Relaxed crystal structures

FePO4 (C2221), relaxed in r2SCAN:
{"group": "C222_1", "cell": {"a": 7.257, "b": 7.233, "c": 7.091}, "sites": [["Fe", "4b", 0, 0.1886, 0.25], ["P", "4a", 0.3145, 0, 0], ["O", "8c", 0.1953, 0.0384, 0.1744], ["O", "8c", 0.4368, 0.1682, 0.958]]}

Fe2(P2O7)Cl2 (P-3), relaxed in r2SCAN:
{"group": "P-3", "cell": {"a": 5.216, "c": 12.255}, "sites": [["Fe", "2d", "1/3", "2/3", 0.2233], ["Cl", "2d", "1/3", "2/3", 0.3973], ["P", "2c", 0, 0, 0.1283], ["O", "1a", 0, 0, 0], ["O", "6g", 0.25, 0.3006, 0.1633]]}

Fe2(P2O7)Cl2 (C2), relaxed in r2SCAN:
{"group": "C2", "cell": {"a": 12.505, "b": 5.246, "c": 7.623, "beta": 113.37}, "sites": [["Fe", "4c", 0.3796, 0.011, 0.2648], ["P", "4c", 0.3888, 0.5098, 0.0318], ["Cl", "4c", 0.3947, 0.0438, 0.5682], ["O", "2a", 0, 0.1065, 0], ["O", "4c", 0.4047, 0.2302, 0.0863], ["O", "4c", 0.3856, 0.6704, 0.1963], ["O", "4c", 0.2863, 0.5591, 0.8451]]}

Fe2(P2O7)Cl2 (C2), relaxed in HSE06:
{"group": "C2", "cell": {"a": 12.497, "b": 5.425, "c": 8.247, "beta": 117.12}, "sites": [["Fe", "4c", 0.3895, 0.011, 0.2588], ["P", "4c", 0.3978, 0.5106, 0.0507], ["Cl", "4c", 0.3833, 0.0422, 0.5286], ["O", "2a", 0, 0.0947, 0], ["O", "4c", 0.4234, 0.2485, 0.1204], ["O", "4c", 0.4078, 0.6865, 0.2002], ["O", "4c", 0.2812, 0.5386, 0.8791]]}

Fe2P3O10Cl (C2), relaxed in r2SCAN:
{"group": "C2", "cell": {"a": 12.646, "b": 8.68, "c": 5.001, "beta": 111.15}, "sites": [["Fe", "4c", 0.1621, 0.263, 0.0376], ["P", "2a", 0, 0.5201, 0], ["P", "4c", 0.2241, 0.593, 0.3686], ["Cl", "2a", 0, 0.1093, 0], ["O", "4c", 0.0528, 0.4246, 0.8293], ["O", "4c", 0.0907, 0.6342, 0.2033], ["O", "4c", 0.2417, 0.4282, 0.2948], ["O", "4c", 0.2891, 0.7098, 0.2607], ["O", "4c", 0.2467, 0.616, 0.6836]]}

Fe2P3O10Cl (Pmn21), relaxed in r2SCAN:
{"group": "Pmn2_1", "cell": {"a": 11.492, "b": 4.913, "c": 8.107}, "sites": [["Fe", "4b", 0.1393, 0.1014, 0.2917], ["P", "2a", 0, 0.5585, 0.5258], ["P", "4b", 0.235, 0.3968, 0.6239], ["Cl", "2a", 0, 0.9359, 0.1034], ["O", "2a", 0, 0.3506, 0.3849], ["O", "2a", 0, 0.8482, 0.4698], ["O", "4b", 0.1031, 0.4992, 0.6492], ["O", "4b", 0.2363, 0.2502, 0.4599], ["O", "4b", 0.2611, 0.2084, 0.7674], ["O", "4b", 0.3097, 0.6504, 0.6257]]}

Fe2P3O10Cl (Pc), relaxed in r2SCAN:
{"group": "Pn", "cell": {"a": 11.513, "b": 4.941, "c": 8.525, "beta": 87.07}, "sites": [["Fe", "2a", 0.147, 0.0329, 0.3], ["Fe", "2a", 0.8505, 0.1889, 0.2762], ["P", "2a", 0.0163, 0.5292, 0.5183], ["P", "2a", 0.2297, 0.3087, 0.6186], ["P", "2a", 0.7697, 0.4561, 0.6127], ["Cl", "2a", -0.0064, 0.9387, 0.1293], ["O", "2a", 0.9976, 0.3197, 0.3901], ["O", "2a", 0.0636, 0.7952, 0.4638], ["O", "2a", 0.096, 0.4032, 0.6457], ["O", "2a", 0.9006, 0.574, 0.6204], ["O", "2a", 0.241, 0.1926, 0.4548], ["O", "2a", 0.7612, 0.338, 0.4493], ["O", "2a", 0.2462, 0.1089, 0.7505], ["O", "2a", 0.7569, 0.2398, 0.7384], ["O", "2a", 0.3058, 0.5596, 0.6277], ["O", "2a", 0.6923, 0.6969, 0.6427]]}

Fe2P3O10Cl (C2), relaxed in r2SCAN:
{"group": "C2", "cell": {"a": 12.35, "b": 8.503, "c": 4.848, "beta": 103.62}, "sites": [["Fe", "4c", 0.1628, 0.309, 0.0224], ["P", "2b", 0, 0.5444, 0.5], ["P", "4c", 0.208, 0.6367, 0.3949], ["Cl", "2a", 0, 0.1576, 0], ["O", "4c", 0.0669, 0.4517, 0.7434], ["O", "4c", 0.0776, 0.6641, 0.385], ["O", "4c", 0.2174, 0.4723, 0.2803], ["O", "4c", 0.2367, 0.7645, 0.2066], ["O", "4c", 0.2706, 0.6501, 0.7004]]}
